Relaxed structures from a DFT study of S at the coincidence interface of Mo(110) with N-terminated TiN(111)

They can include metastable forms and reference structures, such as a clean host or a free molecule. Learned potentials proposed many of the starting structures, and made any amorphous part.

A periodic cell (Mo82N52STi39), relaxed in r2SCAN with the first 40 atoms held:
174
Lattice="7.2762 2.5725 0 -1.819 12.8626 0 -0.2757 -3.5504 21.373" pbc="T T T"
Ti 0.015 -1.74 17.378
Ti 2.944 -1.738 17.407
Ti 1.447 0.794 17.412
Ti 4.363 0.821 17.388
Ti 2.827 3.326 17.446
Ti 5.783 3.336 17.439
Ti 4.052 11.103 17.44
Ti -0.108 3.313 17.484
Ti 4.223 5.902 17.507
Ti -0.28 8.522 17.497
Ti 1.272 5.947 17.57
Ti 2.655 8.497 17.606
Ti 5.615 8.504 17.551
N -0.018 -0.075 18.58
N 2.939 -0.001 18.638
N 1.364 2.379 18.619
N 4.292 2.438 18.578
N 1.493 -2.5 18.743
N 5.896 0.07 18.739
N 2.763 4.922 18.721
N 5.657 4.893 18.734
N -0.099 4.889 18.769
N 4.308 7.502 18.804
N 2.532 10.395 18.79
N 5.403 10.395 18.83
N 1.118 7.726 18.938
Mo 1.327 3.854 20.045
Mo 0.167 -1.526 20.117
Mo 2.932 -1.48 20.129
Mo 4.039 3.883 20.07
Mo 5.771 6.43 20.092
Mo 2.882 6.502 20.074
Mo -0.609 1.146 20.228
Mo 2.06 1.147 20.243
Mo 4.737 1.131 20.185
Mo -0.511 8.806 20.2
Mo 3.935 11.397 20.162
Mo 0.17 6.25 20.304
Mo 4.79 8.903 20.287
Mo 2.164 9.014 20.381
Mo 1.474 3.44 1.002
Mo 4.19 3.444 1.033
Mo 6.912 3.441 1.042
Mo 6.006 6.035 0.968
Mo 0.538 6.059 1.003
Mo 3.26 6.057 0.968
Mo 2.379 8.619 1.016
Mo 5.088 8.641 1.011
Mo 2.35 0.887 1.076
Mo -0.367 8.592 1.098
Mo -1.278 11.184 1.116
Mo 1.456 11.165 1.125
Mo 4.188 11.16 1.108
Mo 3.278 13.771 1.143
Mo -0.347 4.754 3.243
Mo 2.371 4.757 3.245
Mo 0.526 2.184 3.268
Mo 3.25 2.182 3.28
Mo 5.983 2.178 3.294
Mo 5.082 4.754 3.263
Mo 1.486 7.318 3.278
Mo 4.21 7.321 3.257
Mo 0.554 9.878 3.317
Mo 3.29 9.88 3.305
Mo 6.025 9.88 3.292
Mo -0.379 12.461 3.303
Mo 2.354 12.458 3.316
Mo 5.095 12.453 3.328
Mo 2.362 0.874 5.493
Mo 1.482 3.494 5.462
Mo 4.195 3.472 5.48
Mo 6.914 3.458 5.482
Mo 0.57 6.037 5.493
Mo 3.296 6.046 5.491
Mo 6.024 6.042 5.493
Mo -0.357 8.595 5.523
Mo 2.381 8.596 5.51
Mo 5.116 8.607 5.5
Mo -1.285 11.158 5.509
Mo 1.445 11.153 5.518
Mo 4.181 11.16 5.514
Mo 3.259 13.724 5.492
Mo 0.675 2.228 7.645
Mo 1.426 -0.477 7.727
Mo 3.277 2.149 7.706
Mo 5.947 2.083 7.689
Mo -0.267 4.798 7.713
Mo 2.464 4.777 7.744
Mo 5.115 4.847 7.717
Mo 1.535 7.324 7.744
Mo 4.265 7.364 7.734
Mo 2.308 12.407 7.745
Mo -1.221 7.303 7.761
Mo 0.526 9.849 7.773
Mo 3.287 9.873 7.767
Mo 5.055 12.418 7.763
S 6.537 3.701 9.248
Mo 1.175 5.889 10.046
Mo -0.218 8.461 10.043
Mo -1.58 11.004 10.049
Mo 4.179 11.043 10.027
Mo 1.314 11.076 10.037
Mo 1.546 0.716 10.102
Mo 4.494 0.75 10.067
Mo 2.837 3.27 10.125
Mo -0.296 3.383 10.065
Mo 4.056 5.98 10.073
Mo 2.665 8.466 10.053
Mo 5.561 8.461 10.057
N 3.017 -0.089 11.319
N 4.358 2.528 11.279
N 1.304 2.561 11.277
N 2.685 5.085 11.341
N -0.184 10.181 11.343
N 2.708 10.19 11.343
N 4.147 12.788 11.293
N 0.133 -0.14 11.413
N -0.229 5.07 11.361
N 5.603 5.203 11.409
N 1.224 7.612 11.355
N 4.127 7.66 11.384
N 5.601 10.187 11.351
Ti 5.821 1.72 12.427
Ti -0.088 1.653 12.479
Ti 2.863 1.657 12.495
Ti 4.283 4.196 12.465
Ti 1.541 -0.952 12.575
Ti 1.309 4.227 12.601
Ti -0.205 6.769 12.624
Ti 2.716 6.772 12.625
Ti 5.633 6.802 12.636
Ti 1.222 9.341 12.603
Ti 4.149 9.348 12.627
Ti -1.716 9.352 12.579
Ti 2.647 11.925 12.555
N 0.06 -1.796 13.743
N 1.434 0.785 13.733
N 4.396 0.792 13.71
N 2.82 3.353 13.74
N 5.766 3.362 13.717
N -0.133 3.354 13.777
N 1.263 5.929 13.822
N 4.196 5.925 13.805
N -0.239 8.486 13.806
N 2.687 8.483 13.826
N 5.61 8.516 13.845
N 1.204 11.049 13.789
N 4.111 11.065 13.791
Ti 0 -0.084 14.977
Ti 2.946 -0.082 14.988
Ti 5.882 -0.081 14.999
Ti 1.361 2.472 14.982
Ti 4.32 2.494 14.968
Ti 2.754 5.049 15.027
Ti 5.697 5.055 15.002
Ti -0.271 10.195 15.041
Ti -0.179 5.058 15.078
Ti 1.24 7.62 15.106
Ti 4.162 7.648 15.114
Ti 2.652 10.201 15.058
Ti 5.586 10.206 15.081
N 1.48 -0.922 16.186
N 4.42 -0.92 16.219
N -0.076 1.629 16.205
N 2.875 1.643 16.177
N 5.812 1.651 16.172
N 4.263 4.2 16.235
N 1.317 4.202 16.28
N -0.211 6.773 16.345
N 2.723 6.769 16.344
N 5.66 6.767 16.308
N 1.21 9.344 16.31
N 4.125 9.348 16.348
N -1.741 9.364 16.255

A periodic cell (Mo82N52STi39), relaxed in r2SCAN with the first 40 atoms held:
174
Lattice="7.2762 2.5725 0 -1.819 12.8626 0 -0.2757 -3.5504 21.373" pbc="T T T"
Ti 0.015 -1.74 17.378
Ti 2.944 -1.738 17.407
Ti 1.447 0.794 17.412
Ti 4.363 0.821 17.388
Ti 2.827 3.326 17.446
Ti 5.783 3.336 17.439
Ti 4.052 11.103 17.44
Ti -0.108 3.313 17.484
Ti 4.223 5.902 17.507
Ti -0.28 8.522 17.497
Ti 1.272 5.947 17.57
Ti 2.655 8.497 17.606
Ti 5.615 8.504 17.551
N -0.018 -0.075 18.58
N 2.939 -0.001 18.638
N 1.364 2.379 18.619
N 4.292 2.438 18.578
N 1.493 -2.5 18.743
N 5.896 0.07 18.739
N 2.763 4.922 18.721
N 5.657 4.893 18.734
N -0.099 4.889 18.769
N 4.308 7.502 18.804
N 2.532 10.395 18.79
N 5.403 10.395 18.83
N 1.118 7.726 18.938
Mo 1.327 3.854 20.045
Mo 0.167 -1.526 20.117
Mo 2.932 -1.48 20.129
Mo 4.039 3.883 20.07
Mo 5.771 6.43 20.092
Mo 2.882 6.502 20.074
Mo -0.609 1.146 20.228
Mo 2.06 1.147 20.243
Mo 4.737 1.131 20.185
Mo -0.511 8.806 20.2
Mo 3.935 11.397 20.162
Mo 0.17 6.25 20.304
Mo 4.79 8.903 20.287
Mo 2.164 9.014 20.381
Mo 1.459 3.439 1.003
Mo 4.172 3.443 1.03
Mo 6.896 3.44 1.044
Mo 5.989 6.035 0.962
Mo 0.522 6.059 1.004
Mo 3.243 6.055 0.967
Mo 2.361 8.622 1.015
Mo 5.07 8.639 1.013
Mo 2.333 0.886 1.076
Mo -0.388 8.592 1.1
Mo -1.297 11.184 1.116
Mo 1.439 11.165 1.127
Mo 4.17 11.159 1.106
Mo 3.26 13.771 1.145
Mo -0.379 4.747 3.244
Mo 2.336 4.75 3.25
Mo 4.176 7.321 3.245
Mo 0.489 2.18 3.262
Mo 3.21 2.173 3.284
Mo 5.95 2.176 3.298
Mo 5.048 4.749 3.258
Mo 1.454 7.312 3.275
Mo 0.522 9.874 3.318
Mo 3.259 9.879 3.303
Mo 5.992 9.88 3.291
Mo 5.061 12.45 3.332
Mo -0.414 12.456 3.304
Mo 2.325 12.454 3.32
Mo 2.304 0.859 5.485
Mo 6.862 3.445 5.489
Mo 1.416 3.46 5.48
Mo 4.138 3.456 5.476
Mo 0.515 6.034 5.48
Mo 3.25 6.029 5.493
Mo 5.98 6.052 5.474
Mo -0.398 8.588 5.522
Mo 2.34 8.594 5.506
Mo 5.07 8.597 5.496
Mo -1.331 11.149 5.515
Mo 1.4 11.153 5.512
Mo 4.139 11.157 5.524
Mo 3.215 13.727 5.507
Mo 1.337 -0.461 7.733
Mo 0.489 2.139 7.703
Mo 3.167 2.073 7.683
Mo 5.922 2.086 7.716
Mo -0.33 4.759 7.74
Mo 5.148 4.771 7.672
Mo 2.314 4.852 7.688
Mo 1.47 7.345 7.743
Mo 4.215 7.351 7.726
Mo -1.259 7.297 7.757
Mo 0.482 9.859 7.771
Mo 3.254 9.856 7.765
Mo 2.26 12.403 7.75
Mo 5.001 12.406 7.771
S 3.64 3.713 9.258
Mo 5.544 8.447 10.047
Mo -0.219 8.466 10.047
Mo 4.18 11.028 10.034
Mo -1.575 11.086 10.037
Mo 1.3 11.054 10.021
Mo 1.561 0.749 10.076
Mo 4.614 0.711 10.055
Mo -0.101 3.269 10.121
Mo 5.896 3.27 10.103
Mo 1.132 5.976 10.066
Mo 4.05 5.965 10.065
Mo 2.667 8.461 10.056
N 0.093 -0.085 11.327
N 3.053 -0.062 11.282
N 1.419 2.532 11.286
N -0.231 5.069 11.346
N 5.65 5.128 11.287
N -0.187 10.196 11.333
N 2.706 10.19 11.344
N 5.606 10.178 11.35
N 4.191 12.759 11.33
N 4.482 2.435 11.418
N 2.678 5.201 11.423
N 4.138 7.636 11.371
N 1.225 7.65 11.384
Ti 2.895 1.728 12.433
Ti 1.549 -0.923 12.545
Ti -0.062 1.657 12.508
Ti 1.361 4.193 12.477
Ti 4.266 4.222 12.495
Ti 5.892 1.626 12.577
Ti -0.199 6.762 12.629
Ti 2.72 6.797 12.647
Ti 5.667 6.783 12.618
Ti -1.697 9.341 12.582
Ti 1.235 9.346 12.618
Ti 4.156 9.338 12.619
Ti 2.648 11.931 12.557
N 1.473 0.795 13.711
N 4.41 0.783 13.732
N 2.834 3.365 13.734
N 5.779 3.361 13.743
N 0.105 -1.809 13.771
N -0.108 3.353 13.762
N 1.272 5.922 13.815
N 4.215 5.923 13.796
N -0.227 8.48 13.813
N 2.693 8.507 13.846
N 5.619 8.492 13.828
N 1.192 11.069 13.773
N 4.119 11.057 13.791
Ti 0.015 -0.073 14.982
Ti 2.963 -0.075 14.983
Ti 5.897 -0.094 15.018
Ti 1.378 2.481 14.969
Ti 4.343 2.489 14.98
Ti 5.703 5.045 15.004
Ti 2.764 5.054 15.029
Ti -0.278 10.203 15.034
Ti -0.17 5.049 15.063
Ti 1.245 7.639 15.121
Ti 4.17 7.636 15.101
Ti 2.655 10.202 15.059
Ti 5.598 10.194 15.081
N 1.491 -0.919 16.189
N 4.423 -0.918 16.222
N -0.064 1.636 16.203
N 2.878 1.646 16.177
N 5.824 1.65 16.177
N 4.266 4.2 16.234
N 1.32 4.202 16.279
N -0.205 6.767 16.342
N 2.726 6.769 16.344
N 5.665 6.766 16.304
N 4.126 9.345 16.343
N -1.73 9.353 16.259
N 1.209 9.353 16.314

A periodic cell (Mo82N52STi39), relaxed in r2SCAN with the first 40 atoms held:
174
Lattice="7.2762 2.5725 0 -1.819 12.8626 0 -0.2757 -3.5504 21.373" pbc="T T T"
Ti 0.015 -1.74 17.378
Ti 2.944 -1.738 17.407
Ti 1.447 0.794 17.412
Ti 4.363 0.821 17.388
Ti 2.827 3.326 17.446
Ti 5.783 3.336 17.439
Ti 4.052 11.103 17.44
Ti -0.108 3.313 17.484
Ti 4.223 5.902 17.507
Ti -0.28 8.522 17.497
Ti 1.272 5.947 17.57
Ti 2.655 8.497 17.606
Ti 5.615 8.504 17.551
N -0.018 -0.075 18.58
N 2.939 -0.001 18.638
N 1.364 2.379 18.619
N 4.292 2.438 18.578
N 1.493 -2.5 18.743
N 5.896 0.07 18.739
N 2.763 4.922 18.721
N 5.657 4.893 18.734
N -0.099 4.889 18.769
N 4.308 7.502 18.804
N 2.532 10.395 18.79
N 5.403 10.395 18.83
N 1.118 7.726 18.938
Mo 1.327 3.854 20.045
Mo 0.167 -1.526 20.117
Mo 2.932 -1.48 20.129
Mo 4.039 3.883 20.07
Mo 5.771 6.43 20.092
Mo 2.882 6.502 20.074
Mo -0.609 1.146 20.228
Mo 2.06 1.147 20.243
Mo 4.737 1.131 20.185
Mo -0.511 8.806 20.2
Mo 3.935 11.397 20.162
Mo 0.17 6.25 20.304
Mo 4.79 8.903 20.287
Mo 2.164 9.014 20.381
Mo 1.483 3.444 1.008
Mo 4.198 3.448 1.031
Mo 6.924 3.445 1.046
Mo 6.016 6.04 0.968
Mo 0.548 6.063 1
Mo 3.269 6.06 0.967
Mo 2.39 8.623 1.014
Mo 5.098 8.641 1.013
Mo 2.357 0.892 1.074
Mo -0.357 8.595 1.1
Mo -1.266 11.188 1.114
Mo 1.467 11.167 1.124
Mo 4.198 11.163 1.106
Mo 3.286 13.775 1.144
Mo 2.387 4.768 3.242
Mo 0.545 2.194 3.274
Mo 3.273 2.192 3.284
Mo 6.013 2.189 3.288
Mo -0.326 4.761 3.253
Mo 5.104 4.765 3.259
Mo 1.504 7.322 3.279
Mo 4.231 7.33 3.26
Mo 0.576 9.884 3.313
Mo 3.308 9.889 3.304
Mo 6.044 9.886 3.293
Mo -0.359 12.467 3.3
Mo 2.375 12.467 3.315
Mo 5.112 12.46 3.323
Mo 4.247 3.516 5.443
Mo -0.318 0.907 5.494
Mo 2.394 0.9 5.485
Mo 1.501 3.486 5.487
Mo 0.597 6.05 5.497
Mo 3.328 6.057 5.497
Mo 6.059 6.06 5.501
Mo -0.332 8.601 5.516
Mo 2.402 8.609 5.511
Mo 5.139 8.614 5.503
Mo -1.257 11.158 5.494
Mo 1.473 11.168 5.516
Mo 4.206 11.166 5.518
Mo 3.304 13.739 5.497
Mo 3.445 2.266 7.597
Mo 1.424 -0.49 7.709
Mo 6.046 2.168 7.711
Mo -0.239 4.814 7.723
Mo 2.503 4.818 7.704
Mo 1.555 7.332 7.749
Mo 4.301 7.357 7.731
Mo 2.363 12.411 7.74
Mo 0.615 2.264 7.755
Mo 5.23 4.796 7.757
Mo -1.204 7.321 7.763
Mo 0.562 9.862 7.773
Mo 3.309 9.873 7.771
Mo 5.08 12.418 7.754
S 2.179 1.101 9.226
Mo 4.103 5.897 10.046
Mo -0.22 8.46 10.036
Mo -1.67 11.028 10.046
Mo 4.195 11.066 10.039
Mo 4.484 0.744 10.095
Mo 5.793 3.269 10.141
Mo -0.275 3.405 10.08
Mo 2.661 3.359 10.066
Mo 1.194 5.889 10.059
Mo 2.662 8.466 10.05
Mo 5.554 8.462 10.055
Mo 1.306 11.008 10.052
N 0.027 -0.061 11.282
N 4.251 2.561 11.276
N 2.696 5.072 11.345
N 5.613 5.098 11.333
N -0.221 10.203 11.312
N 2.713 10.177 11.349
N 4.116 12.768 11.319
N 3.062 -0.139 11.411
N 1.27 2.623 11.395
N -0.239 5.097 11.379
N 1.22 7.614 11.355
N 4.124 7.621 11.354
N 5.602 10.186 11.35
Ti 1.464 -0.859 12.429
Ti -0.065 1.632 12.457
Ti 2.841 1.647 12.468
Ti 5.793 1.648 12.493
Ti 1.278 4.243 12.614
Ti 4.233 4.239 12.591
Ti -0.208 6.779 12.636
Ti 2.71 6.777 12.619
Ti 5.631 6.777 12.616
Ti -1.716 9.347 12.578
Ti 4.14 9.342 12.612
Ti 1.205 9.352 12.602
Ti 2.64 11.898 12.58
N 0.047 -1.788 13.723
N 1.425 0.786 13.71
N 4.362 0.781 13.735
N 5.755 3.351 13.722
N -0.147 3.356 13.787
N 2.797 3.351 13.756
N 1.258 5.95 13.839
N 4.189 5.932 13.812
N -0.244 8.492 13.807
N 2.677 8.488 13.818
N 5.606 8.493 13.826
N 4.123 11.047 13.806
N 1.165 11.062 13.761
Ti -0.02 -0.081 14.965
Ti 2.937 -0.095 14.984
Ti 5.867 -0.089 15.005
Ti 1.357 2.482 14.983
Ti 4.306 2.486 14.982
Ti 5.69 5.049 14.999
Ti 2.747 5.06 15.041
Ti -0.287 10.207 15.021
Ti -0.186 5.07 15.09
Ti 1.231 7.631 15.107
Ti 4.159 7.625 15.096
Ti 2.662 10.19 15.069
Ti 5.583 10.207 15.081
N 1.47 -0.921 16.181
N 4.411 -0.924 16.216
N -0.077 1.629 16.206
N 2.864 1.636 16.179
N 5.81 1.648 16.172
N 4.26 4.2 16.237
N 1.312 4.202 16.283
N -0.212 6.777 16.35
N 2.717 6.775 16.348
N 5.658 6.767 16.309
N 4.127 9.338 16.343
N -1.744 9.362 16.252
N 1.199 9.354 16.304

A periodic cell (Mo82N52STi39), relaxed in r2SCAN with the first 40 atoms held:
174
Lattice="7.2762 2.5725 0 -1.819 12.8626 0 -0.2757 -3.5504 21.373" pbc="T T T"
Ti 0.015 -1.74 17.378
Ti 2.944 -1.738 17.407
Ti 1.447 0.794 17.412
Ti 4.363 0.821 17.388
Ti 2.827 3.326 17.446
Ti 5.783 3.336 17.439
Ti 4.052 11.103 17.44
Ti -0.108 3.313 17.484
Ti 4.223 5.902 17.507
Ti -0.28 8.522 17.497
Ti 1.272 5.947 17.57
Ti 2.655 8.497 17.606
Ti 5.615 8.504 17.551
N -0.018 -0.075 18.58
N 2.939 -0.001 18.638
N 1.364 2.379 18.619
N 4.292 2.438 18.578
N 1.493 -2.5 18.743
N 5.896 0.07 18.739
N 2.763 4.922 18.721
N 5.657 4.893 18.734
N -0.099 4.889 18.769
N 4.308 7.502 18.804
N 2.532 10.395 18.79
N 5.403 10.395 18.83
N 1.118 7.726 18.938
Mo 1.327 3.854 20.045
Mo 0.167 -1.526 20.117
Mo 2.932 -1.48 20.129
Mo 4.039 3.883 20.07
Mo 5.771 6.43 20.092
Mo 2.882 6.502 20.074
Mo -0.609 1.146 20.228
Mo 2.06 1.147 20.243
Mo 4.737 1.131 20.185
Mo -0.511 8.806 20.2
Mo 3.935 11.397 20.162
Mo 0.17 6.25 20.304
Mo 4.79 8.903 20.287
Mo 2.164 9.014 20.381
Mo 1.481 3.455 1.012
Mo 4.191 3.462 1.039
Mo 6.914 3.458 1.05
Mo 0.537 6.075 1.006
Mo 3.262 6.072 0.969
Mo 6.009 6.05 0.971
Mo 2.376 8.639 1.023
Mo 5.087 8.658 1.013
Mo 2.354 0.902 1.087
Mo -0.374 8.614 1.107
Mo -1.28 11.203 1.124
Mo 1.45 11.185 1.135
Mo 4.181 11.183 1.119
Mo 3.277 13.791 1.152
Mo 0.539 2.218 3.27
Mo 3.259 2.202 3.306
Mo 5.99 2.21 3.313
Mo -0.341 4.784 3.254
Mo 2.377 4.785 3.256
Mo 5.092 4.787 3.266
Mo 1.486 7.347 3.276
Mo 4.211 7.354 3.261
Mo 0.546 9.924 3.334
Mo 3.285 9.919 3.317
Mo 6.021 9.914 3.3
Mo -0.383 12.504 3.32
Mo 2.356 12.497 3.34
Mo 5.083 12.491 3.344
Mo 2.361 0.918 5.541
Mo 1.479 3.508 5.49
Mo 4.173 3.547 5.455
Mo 6.925 3.514 5.519
Mo 0.565 6.077 5.503
Mo 3.29 6.09 5.498
Mo 6.041 6.094 5.495
Mo -0.351 8.624 5.518
Mo 2.371 8.634 5.511
Mo 5.107 8.647 5.502
Mo -1.27 11.164 5.528
Mo 1.449 11.211 5.532
Mo 4.167 11.206 5.543
Mo 5.107 0.946 5.589
S 5.873 2.506 7.459
Mo 1.307 -0.409 7.736
Mo 3.387 2.202 7.745
Mo -0.274 4.844 7.72
Mo 2.468 4.834 7.718
Mo 5.178 4.896 7.713
Mo 4.255 7.407 7.722
Mo 0.694 2.324 7.763
Mo -1.253 7.357 7.758
Mo 1.509 7.361 7.752
Mo 0.497 9.887 7.775
Mo 3.261 9.884 7.773
Mo 2.247 12.406 7.79
Mo 5.046 12.424 7.765
Mo 5.828 3.193 9.845
Mo 4.177 5.858 10.046
Mo 2.674 8.433 10.05
Mo 5.574 8.435 10.045
Mo -1.609 11.043 10.029
Mo 1.279 11.023 10.048
Mo 4.166 11.028 10.04
Mo 4.509 0.718 10.07
Mo 1.569 0.764 10.052
Mo -0.161 3.315 10.059
Mo 2.82 3.291 10.062
Mo 1.223 5.866 10.055
Mo -0.216 8.438 10.051
N 3.015 -0.078 11.305
N 0.028 -0.047 11.251
N 1.347 2.521 11.312
N 4.373 2.528 11.256
N -0.218 5.048 11.344
N 5.682 4.984 11.254
N 2.726 5.062 11.337
N 4.142 7.593 11.342
N -0.226 10.182 11.315
N 2.699 10.161 11.337
N 5.6 10.159 11.341
N 4.157 12.765 11.305
N 1.228 7.59 11.352
Ti 1.517 -0.94 12.526
Ti -0.086 1.649 12.522
Ti 5.84 1.645 12.51
Ti 2.877 1.66 12.531
Ti 2.637 11.909 12.535
Ti 1.306 4.211 12.581
Ti 4.259 4.218 12.554
Ti -0.203 6.751 12.611
Ti 2.72 6.762 12.607
Ti 5.642 6.761 12.588
Ti -1.711 9.324 12.571
Ti 1.218 9.325 12.595
Ti 4.146 9.322 12.6
N 0.059 -1.803 13.728
N 1.443 0.775 13.711
N 4.391 0.775 13.714
N 2.821 3.346 13.748
N 5.771 3.345 13.726
N -0.128 3.345 13.77
N 1.27 5.914 13.808
N 4.206 5.92 13.794
N -0.239 8.468 13.797
N 2.686 8.472 13.809
N 5.613 8.476 13.809
N 4.105 11.041 13.775
N 1.174 11.052 13.751
Ti -0.001 -0.085 14.969
Ti 2.943 -0.094 14.976
Ti 5.875 -0.095 14.994
Ti 1.373 2.468 14.973
Ti 4.331 2.486 14.976
Ti 2.765 5.037 15.02
Ti 5.706 5.04 14.995
Ti -0.29 10.192 15.02
Ti 2.651 10.186 15.05
Ti -0.176 5.038 15.062
Ti 1.238 7.617 15.098
Ti 4.165 7.621 15.089
Ti 5.588 10.194 15.075
N 1.481 -0.927 16.181
N 4.416 -0.929 16.212
N -0.069 1.627 16.205
N 2.878 1.635 16.178
N 5.819 1.642 16.172
N 4.266 4.196 16.235
N -1.744 9.353 16.249
N 1.317 4.199 16.278
N -0.21 6.763 16.338
N 2.721 6.764 16.339
N 5.659 6.761 16.302
N 1.2 9.344 16.3
N 4.122 9.336 16.334

A periodic cell (Mo82N52STi39), relaxed in r2SCAN with the first 40 atoms held:
174
Lattice="7.2762 2.5725 0 -1.819 12.8626 0 -0.2757 -3.5504 21.373" pbc="T T T"
Ti 0.015 -1.74 17.378
Ti 2.944 -1.738 17.407
Ti 1.447 0.794 17.412
Ti 4.363 0.821 17.388
Ti 2.827 3.326 17.446
Ti 5.783 3.336 17.439
Ti 4.052 11.103 17.44
Ti -0.108 3.313 17.484
Ti 4.223 5.902 17.507
Ti -0.28 8.522 17.497
Ti 1.272 5.947 17.57
Ti 2.655 8.497 17.606
Ti 5.615 8.504 17.551
N -0.018 -0.075 18.58
N 2.939 -0.001 18.638
N 1.364 2.379 18.619
N 4.292 2.438 18.578
N 1.493 -2.5 18.743
N 5.896 0.07 18.739
N 2.763 4.922 18.721
N 5.657 4.893 18.734
N -0.099 4.889 18.769
N 4.308 7.502 18.804
N 2.532 10.395 18.79
N 5.403 10.395 18.83
N 1.118 7.726 18.938
Mo 1.327 3.854 20.045
Mo 0.167 -1.526 20.117
Mo 2.932 -1.48 20.129
Mo 4.039 3.883 20.07
Mo 5.771 6.43 20.092
Mo 2.882 6.502 20.074
Mo -0.609 1.146 20.228
Mo 2.06 1.147 20.243
Mo 4.737 1.131 20.185
Mo -0.511 8.806 20.2
Mo 3.935 11.397 20.162
Mo 0.17 6.25 20.304
Mo 4.79 8.903 20.287
Mo 2.164 9.014 20.381
Mo 1.444 3.438 1.001
Mo 4.158 3.443 1.03
Mo 6.881 3.44 1.044
Mo 5.976 6.036 0.963
Mo 0.507 6.057 1.001
Mo 3.227 6.054 0.964
Mo 2.344 8.619 1.018
Mo 5.054 8.639 1.011
Mo 2.318 0.886 1.077
Mo -0.406 8.596 1.099
Mo -1.314 11.185 1.117
Mo 1.422 11.167 1.123
Mo 4.151 11.16 1.107
Mo 3.242 13.772 1.145
Mo -0.412 4.742 3.247
Mo 2.304 4.745 3.245
Mo 4.143 7.313 3.247
Mo 0.453 2.17 3.264
Mo 3.18 2.173 3.289
Mo 5.916 2.172 3.299
Mo 5.014 4.745 3.254
Mo 1.422 7.312 3.265
Mo 0.491 9.873 3.315
Mo 3.225 9.879 3.299
Mo 5.962 9.874 3.287
Mo 5.029 12.447 3.332
Mo -0.441 12.452 3.306
Mo 2.292 12.451 3.323
Mo 2.263 0.863 5.497
Mo 1.366 3.446 5.481
Mo 4.088 3.448 5.485
Mo 6.815 3.43 5.479
Mo 0.477 6.016 5.487
Mo 3.206 6.037 5.483
Mo 5.919 6.021 5.48
Mo -0.438 8.588 5.516
Mo 2.294 8.585 5.5
Mo 5.01 8.6 5.472
Mo -1.375 11.149 5.506
Mo 1.362 11.151 5.521
Mo 4.098 11.153 5.521
Mo 3.172 13.718 5.514
Mo 1.293 -0.473 7.733
Mo 0.402 2.067 7.684
Mo 3.153 2.077 7.709
Mo 5.834 2.111 7.72
Mo 2.342 4.746 7.7
Mo 4.978 4.7 7.698
Mo -0.49 4.854 7.654
Mo 1.422 7.335 7.733
Mo 4.15 7.309 7.746
Mo 5.946 9.897 7.75
Mo 0.45 9.839 7.768
Mo 3.216 9.852 7.761
Mo 2.206 12.393 7.764
Mo 4.954 12.421 7.77
S 0.745 3.727 9.268
Mo 4.618 0.804 10.043
Mo 2.651 8.436 10.046
Mo 1.298 11.029 10.026
Mo 4.177 11.033 10.038
Mo -1.583 11.059 10.014
Mo 1.691 0.695 10.062
Mo 2.969 3.249 10.105
Mo 5.898 3.314 10.083
Mo 4.244 5.832 10.123
Mo 1.132 5.971 10.063
Mo -0.221 8.46 10.051
Mo 5.499 8.539 10.063
N 0.129 -0.054 11.279
N 3.099 -0.094 11.321
N 4.438 2.489 11.342
N 2.724 5.117 11.304
N 5.762 5.099 11.297
N 4.14 7.625 11.348
N -0.187 10.195 11.335
N 2.711 10.175 11.342
N 4.19 12.774 11.316
N 1.551 2.434 11.426
N -0.239 5.193 11.433
N 1.234 7.632 11.377
N 5.605 10.215 11.379
Ti -0.032 1.727 12.444
Ti 1.552 -0.92 12.548
Ti 5.901 1.657 12.542
Ti 1.345 4.219 12.513
Ti 4.291 4.224 12.528
Ti 5.718 6.757 12.491
Ti 2.958 1.641 12.591
Ti 2.755 6.776 12.627
Ti -1.681 9.344 12.596
Ti 1.243 9.336 12.616
Ti 4.161 9.33 12.622
Ti 2.668 11.92 12.554
Ti -0.195 6.787 12.653
N 1.483 0.785 13.732
N 5.82 3.37 13.722
N 0.092 -1.789 13.754
N 4.457 0.768 13.759
N -0.094 3.365 13.755
N 2.847 3.364 13.764
N 1.292 5.922 13.807
N 4.24 5.923 13.78
N -0.22 8.505 13.834
N 2.703 8.481 13.828
N 5.628 8.486 13.821
N 1.201 11.062 13.773
N 4.129 11.051 13.795
Ti 0.034 -0.066 14.977
Ti 2.98 -0.091 15.002
Ti 5.894 -0.088 15.013
Ti 1.403 2.476 14.983
Ti 4.36 2.5 14.987
Ti 2.769 5.042 15.033
Ti 5.722 5.054 14.99
Ti -0.275 10.205 15.035
Ti -0.16 5.054 15.066
Ti 1.252 7.629 15.109
Ti 4.179 7.628 15.087
Ti 2.668 10.19 15.06
Ti 5.603 10.211 15.091
N 1.494 -0.917 16.192
N 4.434 -0.929 16.227
N -0.06 1.639 16.203
N 2.891 1.644 16.183
N 5.836 1.652 16.18
N 4.278 4.206 16.231
N 1.323 4.201 16.278
N -0.203 6.768 16.343
N 2.731 6.768 16.34
N 5.668 6.767 16.303
N 1.211 9.35 16.31
N 4.133 9.338 16.34
N -1.73 9.361 16.264
